Relaxed structures: P21/c HfO2(10-1) on P-3m1 Pr2O2Se(01-11)

2 cells of HfO2(10-1) on 2 of Pr2O2Se(01-11), with [1-11] along [2-1-10]; the film is strained by −3.5% and −4.8% in the plane and +5.3% along its normal. The learned potential PET-MAD placed the film on the substrate, for up to three pairs of terminations. DFT then relaxed up to 6 Å on each side of the interface, with the rest of the substrate held and the rest of the film rigid, and the same atoms of each slab alone.

The interface (40 Hf, 104 O, 24 Pr and 12 Se atoms), relaxed in r2SCAN+rVV10:
180
Lattice="-8.0568 0 0 2.0142 -7.8944 0 0 0 53.76" pbc="T T F"
O -6.046 -4.61 7.264
O -2.017 -4.61 7.264
Pr -4.034 -5.678 7.818
Pr -0.005 -5.678 7.818
Se -4.031 -0.208 7.772
Se -0.002 -0.208 7.772
Pr -6.045 -2.526 8.206
Pr -2.017 -2.526 8.206
O -4.029 -3.548 8.991
O 0 -3.548 8.991
O -4.03 -6.193 10.178
O -0.002 -6.193 10.178
Pr -6.046 -7.271 10.946
Pr -2.018 -7.271 10.946
Se -6.045 -1.707 11.126
Se -2.016 -1.707 11.126
Pr -4.029 -4.06 11.304
Pr -0.001 -4.06 11.304
O -6.043 -5.135 12.063
O -2.014 -5.135 12.063
O -6.043 -7.757 13.364
O -2.014 -7.757 13.364
Pr -6.043 -0.927 14.136
Pr -2.014 -0.927 14.136
Se -4.028 -3.269 14.278
Se 0 -3.269 14.278
Pr -6.043 -5.612 14.421
Pr -2.014 -5.612 14.421
O -4.028 -6.676 15.192
O 0 -6.676 15.192
O -6.043 -1.404 16.494
O -2.014 -1.404 16.494
Pr -4.028 -2.469 17.265
Pr 0 -2.469 17.265
Se -6.043 -4.811 17.408
Se -2.014 -4.811 17.408
Pr -4.028 -7.153 17.55
Pr 0 -7.153 17.55
O -4.028 -0.324 18.322
O 0 -0.324 18.322
O 0.001 -2.955 19.614
O -4.032 -2.948 19.633
Pr -6.032 -4.024 20.413
Pr -2.024 -4.01 20.377
Se -0.007 -6.359 20.498
Se -4.024 -6.349 20.617
Pr -4.047 -0.806 20.72
Pr 0.013 -0.79 20.667
O -6.078 -1.882 21.43
O -1.98 -1.855 21.449
O -2.041 -4.481 22.72
O -6.003 -4.543 22.816
Pr -0.059 -5.625 23.425
Pr -3.948 -5.536 23.69
Se -4.084 -0.071 23.714
Se -6.027 -7.83 23.782
Pr -6.116 -2.422 23.84
Pr -1.921 -2.306 23.771
O -3.916 -3.306 24.51
O -0.148 -3.576 24.733
O -0.294 -6.1 25.661
O -5.684 -2.137 26.026
Hf -3.771 -2.771 26.533
Hf 1.359 -6.752 26.601
O -2.772 -4.71 26.554
O -4.596 -6.497 26.694
Hf -0.774 -4.322 26.673
O -1.743 -2.427 26.671
O 0.124 -0.757 26.772
Hf -5.974 -0.542 27.157
O 1.163 -4.835 27.289
O -3.937 -0.856 27.345
O 0.381 -7.526 28.102
O -4.619 -3.652 28.06
Hf -3.62 -5.434 28.364
Hf -0.72 -1.52 28.457
O -1.563 -5.787 28.595
O -6.6 -1.836 28.683
O -0.424 -3.556 28.806
O -3.46 -7.46 28.993
Hf -1.367 -7.806 29.096
Hf -6.388 -3.911 29.07
O -5.449 -5.691 29.452
O -2.477 -1.733 29.484
O -3.091 -4.332 30.043
O -0.08 -0.397 30.066
Hf -1.188 -4.851 30.528
Hf -6.209 -0.906 30.592
O -0.313 -6.807 30.713
O -5.344 -2.879 30.709
O 0.863 -4.575 30.968
O -4.168 -0.641 31.018
Hf -6.327 -6.553 31.114
Hf -3.318 -2.616 31.142
O -4.462 -7.127 31.715
O -1.44 -3.18 31.715
O -2.141 -5.784 32.081
O -7.177 -1.836 32.081
Hf -1.115 -7.487 32.627
Hf -6.151 -3.54 32.627
O 0.99 -7.841 32.777
O -4.046 -3.894 32.777
O -5.902 -5.583 33.093
O -2.88 -1.635 33.093
Hf -3.797 -5.937 33.245
Hf -0.776 -1.99 33.245
O -2.771 -7.641 33.789
O 0.25 -3.694 33.789
O -0.45 -6.297 34.157
O -5.486 -2.35 34.157
Hf 1.434 -6.888 34.711
Hf -3.602 -2.941 34.711
O -2.731 -4.909 34.852
O -7.766 -0.962 34.852
O -4.597 -6.621 35.176
O -1.576 -2.674 35.176
Hf -0.706 -4.641 35.318
Hf -5.741 -0.694 35.318
O 1.178 -5.232 35.873
O -3.857 -1.285 35.873
O 0.477 -7.836 36.239
O -4.559 -3.889 36.239
Hf -3.532 -5.592 36.785
Hf -0.511 -1.645 36.785
O -1.427 -5.946 36.934
O -6.463 -1.999 36.934
O -3.283 -7.635 37.251
O -0.262 -3.688 37.251
Hf -6.214 -4.042 37.402
Hf -3.193 -0.095 37.402
O -5.188 -5.746 37.947
O -2.167 -1.799 37.947
O -2.867 -4.402 38.314
O -7.903 -0.455 38.314
Hf -0.983 -4.994 38.868
Hf -6.019 -1.046 38.868
O -0.113 -6.962 39.009
O -5.148 -3.015 39.009
O 1.042 -4.726 39.333
O -3.993 -0.779 39.333
Hf -6.144 -6.693 39.475
Hf -3.123 -2.746 39.475
O -4.26 -7.285 40.03
O -1.239 -3.338 40.03
O -1.94 -5.941 40.396
O -6.976 -1.994 40.396
Hf -0.95 -7.641 40.975
Hf -5.985 -3.694 40.975
O -3.874 -4.026 41.099
O -0.853 -0.079 41.099
O -5.698 -5.742 41.409
O -2.677 -1.795 41.409
Hf -3.594 -6.097 41.566
Hf -0.573 -2.15 41.566
O -2.657 -7.83 42.084
O 0.364 -3.883 42.084
O -0.315 -6.534 42.612
O -5.35 -2.587 42.612
Hf 1.623 -7.026 42.996
Hf -3.413 -3.079 42.996
O -2.577 -5.026 43.146
O -7.613 -1.079 43.146
O -4.409 -6.74 43.571
O -1.388 -2.793 43.571
Hf -0.563 -4.8 43.76
Hf -5.599 -0.852 43.76
O -6.587 -5.235 44.055
O -3.566 -1.287 44.055
O 0.878 -7.776 44.731
O -4.157 -3.829 44.731
Hf -3.43 -5.8 45.135
Hf -0.409 -1.853 45.135
O -1.366 -5.979 45.316
O -6.401 -2.032 45.316
Hf -6.012 -4.093 45.527
Hf -2.991 -0.146 45.527
O -3.063 -7.769 45.561
O -0.042 -3.822 45.561
O -4.915 -5.465 46.453
O -1.893 -1.518 46.453

The strained slab of P21/c HfO2(10-1) alone (40 Hf and 80 O atoms), relaxed in r2SCAN+rVV10:
120
Lattice="-8.0568 0 0 2.0142 -7.8944 0 0 0 34.56" pbc="T T F"
O -0.264 -5.964 6.881
O -5.3 -2.017 6.881
Hf 1.333 -6.699 7.799
O -2.928 -4.709 7.777
Hf -3.702 -2.752 7.799
O 0.094 -0.762 7.777
O -4.63 -6.576 8.008
O -1.608 -2.628 8.007
Hf -0.933 -4.595 8.193
Hf -5.969 -0.648 8.193
O 1.136 -4.846 8.62
O -3.9 -0.898 8.62
O 0.394 -7.543 9.286
O -4.642 -3.595 9.286
Hf -3.724 -5.483 9.565
Hf -0.702 -1.536 9.565
O -1.592 -5.79 9.761
O -6.627 -1.843 9.761
O -3.44 -7.505 10.184
O -0.419 -3.558 10.184
Hf -1.362 -7.837 10.34
Hf -6.398 -3.89 10.34
O -5.453 -5.67 10.715
O -2.432 -1.723 10.715
O -3.088 -4.338 11.248
O -0.067 -0.391 11.248
Hf -1.193 -4.832 11.776
Hf -6.229 -0.885 11.776
O -0.323 -6.796 11.917
O -5.358 -2.849 11.917
O 0.869 -4.592 12.238
O -4.166 -0.645 12.238
Hf -6.339 -6.569 12.347
Hf -3.318 -2.622 12.347
O -4.468 -7.13 12.939
O -1.446 -3.183 12.939
O -2.147 -5.786 13.305
O -7.183 -1.839 13.305
Hf -1.121 -7.49 13.851
Hf -6.157 -3.543 13.851
O 0.984 -7.844 14.001
O -4.052 -3.897 14.001
O -5.907 -5.585 14.317
O -2.886 -1.638 14.317
Hf -3.803 -5.94 14.468
Hf -0.782 -1.993 14.468
O -2.777 -7.644 15.013
O 0.244 -3.697 15.013
O -0.456 -6.3 15.381
O -5.491 -2.353 15.381
Hf 1.428 -6.891 15.935
Hf -3.608 -2.944 15.935
O -2.737 -4.912 16.076
O -7.772 -0.965 16.076
O -4.603 -6.624 16.4
O -1.582 -2.677 16.4
Hf -0.711 -4.644 16.542
Hf -5.747 -0.697 16.542
O 1.172 -5.235 17.097
O -3.863 -1.288 17.097
O 0.471 -7.839 17.463
O -4.564 -3.892 17.463
Hf -3.538 -5.595 18.008
Hf -0.517 -1.648 18.008
O -1.433 -5.949 18.158
O -6.469 -2.002 18.158
O -3.289 -7.638 18.474
O -0.268 -3.691 18.474
Hf -6.22 -4.045 18.626
Hf -3.199 -0.098 18.626
O -5.194 -5.749 19.17
O -2.173 -1.802 19.17
O -2.873 -4.405 19.538
O -7.908 -0.458 19.538
Hf -0.989 -4.997 20.092
Hf -6.025 -1.049 20.092
O -0.118 -6.965 20.233
O -5.154 -3.018 20.233
O 1.037 -4.729 20.557
O -3.999 -0.782 20.557
Hf -6.15 -6.696 20.699
Hf -3.129 -2.749 20.699
O -4.266 -7.288 21.254
O -1.245 -3.341 21.254
O -1.946 -5.944 21.62
O -6.981 -1.997 21.62
Hf -0.955 -7.644 22.199
Hf -5.991 -3.697 22.199
O -3.88 -4.029 22.322
O -0.858 -0.082 22.322
O -5.704 -5.745 22.633
O -2.683 -1.798 22.633
Hf -3.6 -6.1 22.79
Hf -0.579 -2.153 22.79
O -2.663 -7.833 23.308
O 0.358 -3.886 23.308
O -0.321 -6.537 23.836
O -5.356 -2.589 23.836
Hf 1.617 -7.029 24.22
Hf -3.419 -3.081 24.22
O -2.583 -5.029 24.369
O -7.619 -1.082 24.369
O -4.415 -6.743 24.795
O -1.394 -2.796 24.795
Hf -0.569 -4.802 24.984
Hf -5.605 -0.855 24.984
O -6.593 -5.237 25.279
O -3.572 -1.29 25.279
O 0.872 -7.779 25.955
O -4.163 -3.832 25.955
Hf -3.436 -5.803 26.359
Hf -0.415 -1.856 26.359
O -1.371 -5.982 26.54
O -6.407 -2.035 26.54
O -3.069 -7.772 26.785
Hf -6.018 -4.096 26.751
O -0.048 -3.825 26.785
Hf -2.996 -0.149 26.751
O -4.92 -5.468 27.677
O -1.899 -1.52 27.677
